Relaxed structures: F-43m ZnS(100) on Cmce Bi2TeO6(010)

2 cells of ZnS(100) on 1 of Bi2TeO6(010), with [001] along [100]; the film is strained by +0.1% and −0.2% in the plane and +0.1% along its normal. The learned potential PET-MAD placed the film on the substrate, for up to three pairs of terminations. DFT then relaxed up to 6 Å on each side of the interface, with the rest of the substrate held and the rest of the film rigid, and the same atoms of each slab alone.

The strained slab of F-43m ZnS(100) alone (14 S and 14 Zn atoms), relaxed in r2SCAN+rVV10:
28
Lattice="5.362 0 0 0 5.3732 0 0 0 33.6" pbc="T T F"
S 0.928 1.196 7.181
Zn 5.278 0.174 8.803
Zn 1.946 2.209 8.804
S 3.611 1.191 10.076
S 0.93 3.879 10.074
Zn 4.933 2.554 11.429
Zn 2.288 5.203 11.43
S 0.929 1.191 12.758
S 3.61 3.877 12.781
Zn 2.269 2.534 14.11
Zn 4.95 5.22 14.11
S 3.61 1.19 15.455
S 0.929 3.877 15.455
Zn 4.95 2.534 16.799
Zn 2.269 5.22 16.799
S 0.929 1.19 18.143
S 3.61 3.877 18.143
Zn 2.269 2.534 19.488
Zn 4.95 5.22 19.488
S 3.61 1.19 20.844
S 0.928 3.877 20.816
Zn 4.965 2.553 22.172
Zn 2.249 5.204 22.173
S 0.927 1.193 23.527
S 3.61 3.88 23.528
Zn 4.631 0.171 24.794
Zn 2.586 2.222 24.79
S 3.602 1.192 26.401

The interface (12 Bi, 36 O, 14 S, 6 Te and 14 Zn atoms), relaxed in r2SCAN+rVV10:
82
Lattice="5.362 0 0 0 5.3732 0 0 0 57.6" pbc="T T F"
O 1.271 0.973 7.018
O 3.954 1.718 7.016
Bi 2.907 0.309 8.067
Bi 0.225 2.377 8.075
O 5.21 0.562 9.34
O 2.529 2.119 9.343
O 4.227 3.772 10.659
O 1.545 4.286 10.658
Te 5.325 0.004 11.149
Te 2.643 2.679 11.15
O 3.744 1.099 11.616
O 1.063 1.587 11.613
O 2.681 3.08 12.986
O 0 4.98 12.986
Bi 0 2.739 14.001
Bi 2.681 5.321 14.001
O 1.341 1.343 15.307
O 4.021 1.343 15.307
O 1.341 4.03 15.268
O 4.021 4.03 15.268
Bi 0 0.052 16.574
Bi 2.681 2.635 16.574
O 2.681 0.393 17.588
O 0 2.293 17.588
O 1.341 4.03 18.969
O 4.021 4.03 18.969
Te 2.681 0 19.41
Te 0 2.687 19.41
O 1.341 1.343 19.852
O 4.021 1.343 19.852
O 0 3.08 21.232
O 2.681 4.98 21.232
Bi 2.681 2.739 22.246
Bi 0 5.321 22.246
O 1.341 4.03 23.514
O 4.021 4.03 23.514
O 1.341 1.343 23.552
O 4.021 1.343 23.552
Bi 2.681 0.052 24.82
Bi 0 2.635 24.82
O 0 0.393 25.834
O 2.681 2.293 25.834
O 3.765 4.263 27.198
O 1.035 3.76 27.265
Te 2.659 2.694 27.662
Te 5.326 5.369 27.66
O 1.532 1.089 28.101
O 4.25 1.608 28.085
O 2.565 3.206 29.446
O 5.207 4.874 29.491
Bi 0.303 2.85 30.162
O 4.095 2.912 31.71
Bi 3.055 4.745 31.749
O 1.188 3.865 31.873
Zn 5.327 3.057 33.301
S 1.277 1.472 34.13
S 3.782 4.42 34.308
Zn 2.42 2.917 35.528
Zn 5.227 0.415 35.589
S 3.818 1.677 36.919
S 1.131 4.322 36.891
Zn 2.473 0.302 38.236
Zn 5.158 3.012 38.259
S 1.135 1.659 39.59
S 3.816 4.345 39.59
Zn 5.156 0.315 40.934
Zn 2.475 3.002 40.934
S 3.816 1.659 42.279
S 1.135 4.345 42.279
Zn 2.475 0.315 43.623
Zn 5.156 3.002 43.623
S 1.135 1.659 44.967
S 3.816 4.345 44.967
Zn 5.155 0.316 46.309
Zn 2.474 3.003 46.29
S 3.805 1.668 47.65
S 1.141 4.335 47.651
Zn 2.47 0.32 49.004
Zn 5.15 3.006 49.007
S 0.99 1.521 50.397
S 3.965 4.506 50.399
Zn 2.482 3.01 50.601

The strained slab of F-43m ZnS(100) alone (14 S and 14 Zn atoms), relaxed in r2SCAN+rVV10:
28
Lattice="5.362 0 0 0 5.3732 0 0 0 30.24" pbc="T T F"
Zn 5.158 3.023 6.801
S 1.288 1.531 6.997
S 3.671 4.516 7
Zn 5.163 0.334 8.385
Zn 2.48 3.021 8.385
S 3.832 1.688 9.745
S 1.129 4.354 9.745
Zn 2.481 0.334 11.075
Zn 5.162 3.021 11.096
S 1.139 1.676 12.427
S 3.82 4.363 12.427
Zn 5.16 0.333 13.772
Zn 2.479 3.019 13.772
S 3.82 1.676 15.116
S 1.139 4.363 15.116
Zn 2.479 0.333 16.461
Zn 5.16 3.019 16.461
S 1.139 1.676 17.805
S 3.82 4.363 17.805
Zn 5.159 0.333 19.147
Zn 2.478 3.02 19.127
S 3.809 1.686 20.488
S 1.145 4.352 20.488
Zn 2.474 0.337 21.842
Zn 5.154 3.023 21.844
S 0.993 1.538 23.235
S 3.969 4.523 23.236
Zn 2.486 3.027 23.439
